Relaxed crystal structures

CaFe5As3 (P21/m), relaxed in r2SCAN:
{"group": "P2_1/m", "cell": {"a": 7.252, "b": 3.755, "c": 10.153, "beta": 100.22}, "sites": [["Ca", "2e", 0.1909, 0.25, 0.2746], ["Fe", "2e", 0.1012, 0.25, 0.5979], ["Fe", "2e", 0.381, 0.25, 0.0067], ["Fe", "2e", 0.4501, 0.25, 0.5908], ["Fe", "2e", 0.6878, 0.25, 0.2467], ["Fe", "2e", 0.8704, 0.25, 0.9958], ["As", "2e", 0.1007, 0.25, 0.8399], ["As", "2e", 0.5677, 0.25, 0.8317], ["As", "2e", 0.7543, 0.25, 0.5039]]}

YScFe4 (F-43m), relaxed in r2SCAN:
{"group": "F-43m", "cell": {"a": 7.211}, "sites": [["Y", "4a", 0, 0, 0], ["Sc", "4c", 0.25, 0.25, 0.25], ["Fe", "16e", 0.6248, 0.6248, 0.6248]]}
